Relaxed point defects in LaB3O6 (C2/c)

Each is one defect in a periodic cell, named by the atoms that it adds and removes. Nearby atoms may have rearranged, and its site needn't be the most stable one. Unless it was free, the lattice is the bulk crystal's, which may come from another functional.

B in place of one O atom (B25La8O47, charge -1), loosely relaxed in r2SCAN:
80
Lattice="-9.9432 0 0.0143 3.9217 -8.1776 -5.2022 -3.9217 -8.1776 5.2022" pbc="T T T"
B 0.875 -8.683 -4.833
O -5.738 -9.067 -4.134
B -6.939 -9.94 -3.932
La 2.876 -6.556 -3.893
O 1.81 -8.994 -3.821
B -4.946 -8.752 -3.001
O -6.904 -10.597 -2.694
O 0.019 -11.559 -2.56
O -4.05 -9.71 -2.56
O -0.978 -8.855 -2.63
O -1.957 -6.658 -2.57
O -5.104 -7.539 -2.47
O 0.846 -5.637 -2.53
O -6.052 -4.813 -2.519
B -6.051 -3.534 -2.159
B -1.073 -7.621 -2.137
B -6.379 -11.744 -1.918
O -2.762 -11.318 -1.497
O -2.768 -3.137 -1.511
La -8.888 -9.708 -1.368
O -7.784 -7.225 -1.443
La -4.098 -13.787 -1.3
B -3.988 -10.458 -1.312
B 0.958 -6.358 -1.274
La -4.016 -5.724 -1.264
B -3.963 -2.268 -1.319
O -5.136 -11.322 -1.069
O -0.21 -7.257 -1.078
O -5.138 -3.168 -1.134
B -7.526 -11.983 -0.655
B -1.923 -11.674 -0.411
B -6.888 -7.578 -0.4
B -1.923 -3.481 -0.426
O -3.858 -9.685 -0.07
O -3.875 -1.53 -0.069
O -3.056 -15.597 -0.043
O -1.03 -10.719 0.041
O -6.951 -8.833 0.039
O -8.894 -5.601 -0.034
O -7.899 -3.396 -0.033
O -1.033 -2.514 0.008
O -6.927 -0.765 -0.023
O -6.038 -14.895 0.147
O -8.994 -13.971 0.069
O -2.062 -12.914 0.061
O -2.98 -7.437 0.058
O -6.044 -6.596 0.08
O -2.05 -4.717 0.058
B -7.935 -13.09 0.364
B -3.016 -8.716 0.435
B -8.028 -4.631 0.445
O -9.693 -9.102 1.116
O -4.843 -13.193 1.183
O -4.78 -4.996 1.199
La -5.92 -10.626 1.262
B -10.88 -9.975 1.293
B -5.976 -5.879 1.342
La -5.928 -2.459 1.319
B -5.989 -14.121 1.377
La -10.911 -6.454 1.376
O -2.128 -9.094 1.473
O -7.157 -4.996 1.503
O -7.227 -13.323 1.57
B -3.923 -12.831 2.192
B -8.857 -8.728 2.188
B -3.889 -4.65 2.244
O -10.802 -10.723 2.542
O -4.936 -8.875 2.497
O -9.881 -4.716 2.509
O -3.94 -11.56 2.584
O -8.964 -7.481 2.649
O -5.912 -6.652 2.559
O -7.973 -9.691 2.65
O -3.053 -5.63 2.754
B -5.043 -7.639 2.983
O -11.719 -7.282 3.791
La -12.859 -9.806 3.888
B -3 -6.449 3.96
O -4.179 -7.337 4.054
B -10.814 -7.662 4.819

B in place of one O atom (B25La8O47, charge +2, atomic moments summing to 0.5 μB), loosely relaxed in r2SCAN:
80
Lattice="-9.9432 0 0.0143 3.9217 -8.1776 -5.2022 -3.9217 -8.1776 5.2022" pbc="T T T"
O -5.794 -9.1 -4.085
B 2.932 -9.968 -3.933
La -6.909 -6.608 -3.938
O 1.757 -9.102 -3.719
B 0.072 -4.942 -3.14
B -4.921 -8.766 -3.003
O 0.725 -6.133 -3.014
O -6.886 -10.733 -2.679
O -0.016 -11.527 -2.559
O -4.1 -9.796 -2.557
O -1.044 -8.811 -2.565
O -1.952 -6.552 -2.628
O -6.014 -4.774 -2.614
O -4.981 -7.522 -2.545
B -5.88 -11.574 -2.335
B -1.1 -7.543 -2.151
O 0.357 -3.96 -2.174
B -6.074 -3.526 -2.156
O -7.781 -7.207 -1.475
B 0.986 -6.348 -1.529
O -2.83 -3.163 -1.487
O -2.782 -11.334 -1.42
B -3.978 -10.497 -1.272
La 0.951 -9.741 -1.275
La -4.029 -5.712 -1.274
B -4.026 -2.278 -1.281
La -3.88 -13.964 -1.217
O -5.191 -11.415 -1.145
O -0.206 -7.176 -1.09
B -8.942 -4.672 -1.082
O -5.213 -3.167 -1.087
B -1.916 -11.702 -0.361
B -6.957 -7.514 -0.374
B -1.951 -3.502 -0.429
O -2.781 -15.783 -0.221
O -8.897 -13.771 -0.085
O -8.434 -3.871 -0.086
O -8.004 -11.52 0.022
O -3.97 -9.727 -0.05
O -2.964 -7.51 -0.014
O -1.972 -4.758 0.02
O -1.088 -2.502 0.008
O -3.909 -1.556 -0.022
O -6.986 -0.67 0.046
O -6.001 -14.785 0.1
O -2.002 -12.962 0.077
O -1.06 -10.73 0.114
O -7.047 -8.77 0.091
O -6.106 -6.527 0.077
B -8.07 -12.79 0.426
B -3.088 -8.761 0.428
B -2.978 -0.605 0.366
B -8.428 -4.783 1.08
O -4.862 -12.971 1.166
O -9.815 -9.053 1.208
O -4.778 -4.962 1.176
B -6.028 -14.012 1.327
La -6.083 -10.572 1.254
La -0.997 -6.583 1.264
B -5.968 -5.841 1.339
B -1.02 -9.985 1.352
La -5.877 -2.422 1.387
O -7.212 -13.176 1.482
O -2.252 -9.146 1.512
O -7.138 -4.949 1.644
O -9.457 -4.502 2.089
B -8.916 -8.699 2.244
B -3.868 -4.607 2.199
O -5.85 -6.671 2.528
O -10.888 -10.721 2.624
O -4.917 -8.923 2.591
O -2.961 -5.569 2.631
O -8.055 -9.686 2.698
O -8.967 -7.432 2.668
B -4.991 -7.642 2.991
O -11.635 -7.202 3.735
La -12.886 -9.649 3.932
B -12.845 -6.333 3.874
O -4.056 -7.271 3.998
B -10.79 -7.584 4.812

B in place of one O atom (B25La8O47, charge +4, atomic moments summing to 0.7 μB), loosely relaxed in r2SCAN:
80
Lattice="-9.9432 0 0.0143 3.9217 -8.1776 -5.2022 -3.9217 -8.1776 5.2022" pbc="T T T"
B 0.975 -8.733 -4.835
O -5.768 -9.148 -4.07
B 2.929 -9.976 -3.943
La -6.822 -6.656 -3.892
O 1.789 -9.062 -3.719
B -4.89 -8.826 -2.99
O 0.834 -6.171 -3.022
O -6.933 -10.77 -2.698
O 0.033 -11.517 -2.585
O -4.065 -9.875 -2.56
O -1.945 -6.552 -2.624
O -6.014 -4.756 -2.593
O -1.026 -8.806 -2.497
O -4.965 -7.584 -2.52
B -5.927 -11.59 -2.363
O 0.485 -3.913 -2.334
B -1.131 -7.531 -2.135
B -6.063 -3.501 -2.135
B 0.953 -6.531 -1.667
O -2.838 -3.149 -1.485
O -2.811 -11.497 -1.374
O -7.738 -7.086 -1.383
B -4.001 -10.591 -1.289
La -4.01 -5.705 -1.31
B -4.019 -2.238 -1.286
La -3.976 -14.041 -1.241
O -5.226 -11.48 -1.188
La -8.987 -9.814 -1.238
B -8.99 -4.528 -1.235
O -0.19 -7.132 -1.076
O -5.201 -3.13 -1.075
B -6.885 -15.775 -0.355
B -1.96 -3.505 -0.431
B -6.908 -7.548 -0.325
O -2.753 -15.717 -0.2
B -2.134 -11.639 -0.16
O -8.917 -13.745 -0.064
O -3.95 -9.829 -0.054
O -2.985 -7.573 -0.078
O -8.463 -3.931 -0.143
O -1.968 -4.769 0.012
O -1.087 -2.508 -0.002
O -3.882 -1.497 -0.033
O -5.992 -14.822 0.103
O -8.003 -11.515 0.051
O -7.045 -8.815 0.051
O -6.015 -6.606 0.131
O -7.014 -0.684 0.072
O -1.129 -10.787 0.154
B -8.05 -12.787 0.446
B -3.108 -8.816 0.396
O -2.487 -12.718 0.637
O -4.814 -13.049 1.104
B -8.332 -4.499 1.139
O -9.832 -9.092 1.17
O -4.781 -4.94 1.176
B -5.953 -13.996 1.328
La -6.075 -10.606 1.283
La -1.174 -6.68 1.286
B -5.9 -5.863 1.339
B -10.974 -10.002 1.393
La -5.779 -2.36 1.384
O -7.168 -13.17 1.472
O -2.265 -9.136 1.506
O -7.178 -4.982 1.574
B -3.512 -13.053 1.675
O -9.446 -4.48 1.973
B -8.915 -8.687 2.174
B -3.861 -4.6 2.193
O -8.975 -7.378 2.492
O -4.932 -8.868 2.58
O -5.846 -6.593 2.583
O -2.988 -5.588 2.645
O -10.884 -10.694 2.659
O -8.053 -9.636 2.694
B -5.014 -7.607 3.025
O -11.66 -7.206 3.766
La -2.961 -9.587 3.907
B -12.865 -6.324 3.909
O -4.08 -7.252 4.049

B in place of one O atom (B25La8O47, charge -2, atomic moments summing to 0.6 μB), loosely relaxed in r2SCAN:
80
Lattice="-9.9432 0 0.0143 3.9217 -8.1776 -5.2022 -3.9217 -8.1776 5.2022" pbc="T T T"
B 0.889 -8.684 -4.823
O -5.704 -9.078 -4.155
B -6.909 -9.947 -3.928
La 2.881 -6.547 -3.892
O 1.847 -8.997 -3.837
B -4.928 -8.756 -3.014
O -0.001 -11.544 -2.65
O -6.846 -10.578 -2.68
O -3.993 -9.685 -2.591
O -0.947 -8.86 -2.644
O -1.968 -6.69 -2.557
O -5.128 -7.559 -2.461
O 0.82 -5.673 -2.537
O -6.078 -4.818 -2.495
B -6.048 -3.533 -2.157
B -1.063 -7.64 -2.131
B -6.388 -11.712 -1.832
O -2.683 -11.292 -1.537
O -2.749 -3.128 -1.515
O -7.8 -7.23 -1.449
La -4.145 -13.768 -1.296
B -3.921 -10.452 -1.348
La -8.837 -9.816 -1.338
B 0.94 -6.38 -1.272
La -4.026 -5.736 -1.26
B -3.938 -2.26 -1.329
O -5.116 -3.167 -1.151
O -5.032 -11.334 -1.128
O -0.227 -7.265 -1.056
B -7.509 -11.853 -0.524
B -1.903 -11.667 -0.419
B -6.906 -7.576 -0.407
B -1.918 -3.485 -0.428
O -3.804 -9.681 -0.104
O -7.887 -3.406 -0.059
O -3.856 -1.533 -0.068
O -6.923 -0.775 -0.075
O -3.074 -15.592 -0.016
O -6.948 -8.817 0.046
O -8.908 -5.597 -0.039
O -1.011 -2.537 0.018
O -9.011 -13.948 0.074
O -2.092 -12.896 0.069
O -1.007 -10.727 0.051
O -2.994 -7.418 0.089
O -6.074 -6.579 0.064
O -2.059 -4.72 0.055
O -6.058 -14.91 0.155
B -7.958 -13.029 0.387
B -3.002 -8.707 0.434
B -8.026 -4.636 0.429
O -9.679 -9.102 1.128
O -4.881 -13.207 1.203
La -5.933 -10.688 1.179
O -4.807 -5.008 1.175
B -10.86 -9.972 1.294
B -5.999 -5.882 1.335
La -5.905 -2.458 1.293
B -6.035 -14.143 1.395
La -10.933 -6.436 1.406
O -2.108 -9.086 1.468
O -7.185 -4.999 1.51
O -7.28 -13.396 1.608
B -3.94 -12.855 2.196
B -8.848 -8.719 2.196
B -3.911 -4.649 2.214
O -10.797 -10.72 2.544
O -4.897 -8.853 2.477
O -3.918 -11.586 2.586
O -5.933 -6.656 2.551
O -9.979 -4.745 2.614
O -7.953 -9.662 2.665
O -8.975 -7.47 2.656
O -3.109 -5.642 2.74
B -5.042 -7.631 2.976
La -2.934 -9.803 3.843
O -11.752 -7.269 3.795
B -3.029 -6.418 3.975
O -4.216 -7.311 4.079
B -10.835 -7.66 4.804
